Relaxed structures: amorphous Fe68P25B7

A learned potential made each cell by melting and quenching, and DFT then relaxed it at 0 K.

A cell of the glass, with its volume free (7 B, 68 Fe and 25 P atoms), relaxed in r2SCAN:
100
Lattice="10.4168 0 0 0 10.4168 0 0 0 10.4168" pbc="T T T"
Fe 1.388 0.958 0.421
Fe 4.139 0.295 0.569
P 8.029 4.388 0.638
Fe 2.463 8.951 0.554
B 1.668 5.596 0.654
Fe 3.895 4.182 0.804
Fe 6.03 5.874 0.902
Fe 9.337 2.534 0.985
Fe 4.815 8.241 1.011
Fe 9.254 0.098 1.186
Fe 0.657 7.369 1.218
Fe 1.372 3.635 1.42
Fe 7.136 1.518 1.477
P 5.535 3.033 1.728
Fe 8.819 6.181 1.726
Fe 7.209 8.176 1.693
B 0.341 5.435 1.776
P 3.959 6.264 2.018
P 6.09 10.04 2.032
Fe 3.343 2.024 2.193
P 9.295 8.452 2.252
P 1.966 10.285 2.344
Fe 0.62 1.619 2.843
Fe 2.529 7.969 2.826
Fe 7.471 3.891 2.865
Fe 4.1 9.939 2.934
P 7.03 6.141 2.974
P 8.762 1.845 3.099
Fe 2.072 5.517 3.05
Fe 5.34 7.579 3.241
Fe 10.118 4.102 3.298
Fe 4.809 4.599 3.412
Fe 0.013 6.758 3.491
Fe 5.476 1.507 3.563
P 2.12 3.259 3.612
Fe 7.898 10.128 3.58
Fe 0.352 9.273 3.839
Fe 8.133 7.726 4.197
Fe 2.501 0.934 4.427
P 3.66 8.743 4.743
Fe 10.142 1.002 5.021
Fe 7.762 2.074 5.037
Fe 3.999 2.839 5.024
Fe 8.841 5.363 4.995
B 0.611 5.516 5.005
Fe 6.439 5.83 5.042
P 6.211 3.6 5.054
Fe 1.887 7.215 5.133
Fe 4.189 6.505 5.16
Fe 2.607 4.764 5.282
Fe 6.01 8.486 5.32
Fe 0.656 3.297 5.43
P 9.149 9.357 5.473
P 6.666 0.277 5.609
Fe 4.48 0.145 5.691
Fe 1.711 9.549 5.885
Fe 9.921 7.35 6.137
P 9.175 2.369 6.665
P 3.377 1.637 6.776
Fe 7.687 4.04 6.833
B 5.453 7.107 6.79
Fe 5.755 2.125 6.855
Fe 7.524 6.864 6.934
Fe 8.432 0.322 7.06
P 0.742 0.731 7.122
Fe 5.462 5.018 7.102
Fe 0.918 5.735 7.125
Fe 3.897 8.499 7.077
P 2.154 3.904 7.263
P 1.699 7.83 7.324
B 8.512 8.657 7.403
Fe 3.373 6.116 7.593
Fe 6.363 9.226 7.638
P 9.191 5.408 7.711
Fe 10.367 3.601 7.925
Fe 0.029 9.167 7.886
Fe 4.486 0.587 8.424
Fe 1.988 2.006 8.414
Fe 4.18 3.336 8.368
B 6.354 3.538 8.367
Fe 2.184 9.916 8.72
Fe 5.482 7.177 8.823
Fe 9.266 7.228 8.934
Fe 9.943 1.065 9.103
Fe 8.222 2.97 9.15
Fe 7.305 5.363 9.163
P 4.205 8.93 9.339
Fe 8.517 9.55 9.343
Fe 2.108 4.55 9.417
P 4.87 5.139 9.419
Fe 1.232 7.051 9.379
Fe 5.944 1.968 9.738
P 0.524 2.922 9.891
B 7.957 1.044 10.026
P 7.301 7.67 9.984
P 0.281 9.23 10.128
Fe 6.341 9.948 10.121
P 3.369 2.221 10.174
Fe 10.074 5.093 10.157
Fe 3.375 6.648 10.31

A cell of the glass, with its volume free (7 B, 68 Fe and 25 P atoms), relaxed in r2SCAN:
100
Lattice="10.4415 0 0 0 10.4415 0 0 0 10.4415" pbc="T T T"
B 7.338 5.887 0.073
P 4.903 7.893 0.084
Fe 3.329 9.589 0.131
Fe 7.176 7.955 0.161
P 4.974 0.641 0.5
Fe 5.881 4.27 0.471
Fe 8.606 4.265 0.497
Fe 1.229 7.821 0.465
P 1.709 2.135 0.742
Fe 0.753 4.449 0.67
Fe 3.637 5.976 0.72
Fe 7.125 10.379 0.775
P 9.279 0.362 0.921
P 7.149 2.506 0.996
Fe 1.035 10.299 1.009
Fe 9.901 2.376 1.34
Fe 3.388 3.679 1.27
Fe 9.26 8.667 1.529
Fe 5.922 6.593 1.672
P 10.333 6.599 1.812
Fe 5.075 9.23 1.94
Fe 3.336 1.086 1.951
P 2.901 8.15 1.984
B 7.214 8.412 2.147
Fe 8.186 6.496 2.201
B 4.947 4.921 2.319
Fe 1.913 5.894 2.399
Fe 7.19 4.38 2.543
Fe 5.306 2.858 2.616
Fe 9.911 4.555 2.729
Fe 7.734 1.526 2.84
Fe 0.904 8.375 2.93
B 7.166 9.994 2.865
Fe 1.495 2.906 2.989
P 1.706 0.04 3.235
Fe 9.874 0.188 3.314
Fe 4.192 6.847 3.27
P 9.713 2.455 3.584
Fe 5.315 0.586 3.708
Fe 3.528 4.49 3.719
P 3.429 2.23 3.923
Fe 6.095 8.424 3.935
Fe 8.759 8.458 3.932
P 1.353 4.793 4.231
Fe 10.233 6.522 4.219
P 8.422 5.149 4.31
Fe 5.976 5.53 4.324
Fe 3.354 9.246 4.316
P 6.656 2.459 4.453
Fe 2.264 6.817 4.852
Fe 7.368 10.233 4.962
Fe 0.938 1.381 5.192
Fe 0.82 9.013 5.159
Fe 10.152 3.839 5.284
Fe 8.62 1.834 5.5
Fe 4.854 3.32 5.534
B 5.167 9.877 5.473
Fe 4.683 7.553 5.61
P 9.538 10.261 5.595
Fe 3.743 0.911 5.651
P 7.154 7.538 5.718
P 3.843 5.401 5.811
Fe 7.45 3.899 6.083
B 2.244 10.195 6.196
P 0.407 7.06 6.271
Fe 6.152 1.252 6.353
Fe 8.68 6.02 6.387
P 1.29 3.608 6.816
Fe 8.951 8.481 6.836
Fe 5.955 5.701 6.915
Fe 2.478 8.21 6.902
Fe 6.248 9.088 7.015
Fe 2.136 1.542 7.434
Fe 1.993 5.823 7.419
Fe 0.507 10.162 7.397
Fe 8.375 0.296 7.537
P 4.44 1.956 7.536
Fe 3.423 3.887 7.466
Fe 9.907 2.511 7.583
P 7.547 2.404 7.733
P 4.74 7.647 7.774
Fe 3.96 10.023 7.787
Fe 10.134 4.981 8.187
Fe 7.792 7.001 8.44
Fe 0.339 7.542 8.441
Fe 7.749 4.556 8.66
Fe 6.035 0.85 8.872
P 7.248 9.388 8.945
Fe 1.6 3.426 9.158
Fe 3.047 7.624 9.17
Fe 5.542 6.128 9.339
P 1.506 9.459 9.255
Fe 0.32 1.169 9.428
P 4.114 4.304 9.513
P 1.575 5.937 9.621
Fe 9.494 9.266 9.574
Fe 8.381 1.813 9.721
Fe 3.593 1.959 9.678
B 9.888 3.273 9.655
Fe 9.371 6.54 10.197

A cell of the glass, with its volume free (7 B, 68 Fe and 25 P atoms), relaxed in r2SCAN:
100
Lattice="10.4265 0 0 0 10.4265 0 0 0 10.4265" pbc="T T T"
B 4.305 3.98 0.144
Fe 1.283 8.402 0.231
Fe 2.605 5.352 0.312
B 0.028 6.619 0.449
Fe 6.712 4.173 0.507
Fe 5.643 8.345 0.623
Fe 7.79 9.598 0.595
Fe 5.007 2.116 0.842
Fe 7.395 1.657 0.98
Fe 0.457 4.486 1.016
B 5.762 0.063 1.07
Fe 2.679 3.07 1.256
P 2.276 10.295 1.284
Fe 8.669 6.048 1.362
P 6.355 6.29 1.408
Fe 0.059 0.127 1.572
P 0.436 2.304 1.688
Fe 3.29 7.508 1.666
Fe 9.787 8.299 1.773
Fe 8.738 3.424 1.921
Fe 4.686 4.85 2.11
Fe 0.841 6.483 2.301
B 6.3 9.409 2.362
Fe 4.215 9.784 2.421
P 2.396 5.011 2.572
Fe 7.609 7.869 2.622
Fe 8.196 10.328 2.763
Fe 2.024 1.328 2.93
P 4.144 2.136 2.964
Fe 5.98 0.91 3.117
B 7.86 1.887 3.123
Fe 6.331 3.314 3.144
Fe 1.807 9.094 3.106
Fe 5.279 7.414 3.179
P 9.513 5.149 3.267
Fe 0.751 3.697 3.416
Fe 7.25 5.51 3.515
Fe 9.925 1.442 3.613
Fe 3.008 6.602 4.039
P 0.465 7.666 4.05
Fe 3.376 3.798 4.228
P 3.786 8.679 4.349
P 4.931 5.39 4.433
Fe 9.471 9.254 4.447
Fe 8.647 3.265 4.492
Fe 6.411 9.132 4.598
P 1.085 0.203 4.721
Fe 3.486 0.6 4.695
P 8.043 7.412 4.766
Fe 0.773 5.649 4.895
Fe 7.838 0.904 5.009
Fe 1.674 2.343 5.189
P 5.677 0.812 5.492
Fe 1.861 8.622 5.627
P 7.111 4.056 5.743
Fe 8.876 5.492 5.745
P 0.05 3.694 5.821
Fe 6.393 6.343 5.844
Fe 9.958 1.255 6.205
Fe 4.065 7.01 6.305
Fe 5.057 4.227 6.398
Fe 10.17 7.615 6.407
Fe 4.256 9.535 6.421
B 5.821 8.191 6.487
P 3.235 3.124 6.601
P 8.745 9.714 6.572
P 1.886 6.432 6.747
Fe 1.893 0.497 6.948
Fe 7.045 2.148 7.12
Fe 6.65 9.952 7.178
Fe 4.686 1.587 7.265
Fe 7.717 7.652 7.342
Fe 1.303 2.778 7.684
Fe 9.302 3.207 7.691
Fe 7.35 4.764 7.907
P 5.328 5.795 7.94
P 9.227 6.067 7.933
Fe 2.367 8.538 8.018
Fe 0.109 9.459 8
Fe 3.084 4.962 8.112
B 0.138 1.225 8.18
P 3.641 0.064 8.389
Fe 4.938 8.147 8.516
Fe 8.53 0.746 8.674
Fe 5.442 3.415 8.865
Fe 0.976 6.582 8.916
P 7.012 8.881 9.126
Fe 3.239 2.352 9.293
P 1.2 4.259 9.284
Fe 5.881 0.644 9.364
P 7.746 2.833 9.376
Fe 1.615 0.493 9.566
Fe 7.154 6.577 9.609
Fe 9.272 7.678 9.589
Fe 9.187 4.789 9.788
P 3.167 7.356 9.789
Fe 10.331 2.4 9.93
Fe 4.866 5.906 10.107
P 9.813 9.858 10.08
Fe 3.864 9.718 10.368

A cell of the glass, with its volume free (7 B, 68 Fe and 25 P atoms), relaxed in r2SCAN:
100
Lattice="10.4504 0 0 0 10.4504 0 0 0 10.4504" pbc="T T T"
Fe 9.531 5.229 0.015
Fe 7.146 4.073 0.144
Fe 1.899 4.798 0.071
P 9.825 9.024 0.065
Fe 9.886 0.882 0.25
Fe 5.417 0.163 0.468
Fe 4.077 8.45 0.893
P 7.766 6.139 1.028
Fe 1.583 9.91 0.991
Fe 7.978 9.608 1.177
Fe 0.432 3.168 1.284
P 3.676 5.766 1.266
B 0.486 5.749 1.393
Fe 1.943 7.295 1.434
Fe 2.86 2.669 1.621
P 3.637 0.113 1.703
Fe 5.819 2.81 1.708
Fe 9.517 7.431 1.698
Fe 8.503 2.19 1.76
P 6.769 0.842 1.984
Fe 5.82 5.567 2.122
Fe 6.177 8.192 2.328
Fe 0.301 0.851 2.648
Fe 1.869 4.769 2.63
P 0.587 8.84 2.65
Fe 9.592 4.837 2.714
P 7.535 3.93 2.916
B 8.201 8.466 3.021
Fe 2.958 8.849 3.129
B 1.191 2.727 3.298
Fe 3.637 6.567 3.295
Fe 2.642 0.974 3.527
P 4.545 2.542 3.497
Fe 7.903 6.385 3.582
Fe 0.692 6.788 3.625
Fe 7.932 10.386 3.574
Fe 9.445 2.463 3.894
Fe 6.745 2.109 4.116
Fe 5.773 4.421 4.248
P 5.621 6.725 4.228
Fe 2.826 3.32 4.516
Fe 1.148 9.619 4.618
Fe 0.453 4.305 4.662
P 9.711 0.344 4.809
P 2.252 5.593 4.826
B 9.583 5.98 4.776
Fe 6.998 8.329 4.846
B 3.22 9.826 4.895
P 6.303 0.04 5.046
Fe 9.457 8.243 5.023
Fe 4.343 1.052 5.247
Fe 8.425 4.284 5.207
Fe 0.947 1.79 5.357
Fe 2.672 7.846 5.432
Fe 4.228 5.744 5.701
P 6.793 3.041 6.137
B 0.861 8.427 6.242
Fe 4.871 9.138 6.181
Fe 4.534 3.292 6.349
Fe 8.084 10.37 6.264
Fe 0.552 6.321 6.379
Fe 8.372 6.461 6.438
P 10.165 3.283 6.548
Fe 6.399 5.172 6.61
P 2.762 1.914 6.697
Fe 1.999 4.084 6.699
Fe 2.579 10.07 6.844
Fe 0.148 10.301 6.853
P 7.741 8.46 7.117
P 3.868 7.362 7.266
P 7.445 1.37 7.745
Fe 4.614 0.98 7.832
Fe 9.907 8.144 7.753
Fe 6.021 7.287 7.881
Fe 8.343 3.993 7.983
Fe 4.234 5.105 8.048
Fe 1.871 8.006 7.999
Fe 9.732 1.729 8.251
Fe 5.952 3.03 8.311
P 1.937 5.628 8.275
P 9.526 5.984 8.367
Fe 6.401 9.824 8.363
Fe 0.445 3.987 8.7
Fe 3.119 2.986 8.774
P 6.405 5.179 8.809
Fe 8.751 10.027 8.777
Fe 4.183 9.003 8.877
Fe 0.927 10.012 9.106
Fe 3.256 6.729 9.671
Fe 8.138 7.642 9.651
Fe 3.108 0.493 9.786
P 1.255 1.968 9.761
Fe 7.343 1.517 10.04
Fe 0.569 7.178 9.959
B 2.363 8.604 10.01
P 4.9 2.13 10.075
P 9.124 3.06 10.139
P 6.211 8.708 10.266
Fe 4.636 4.306 10.365
Fe 5.702 6.578 10.363
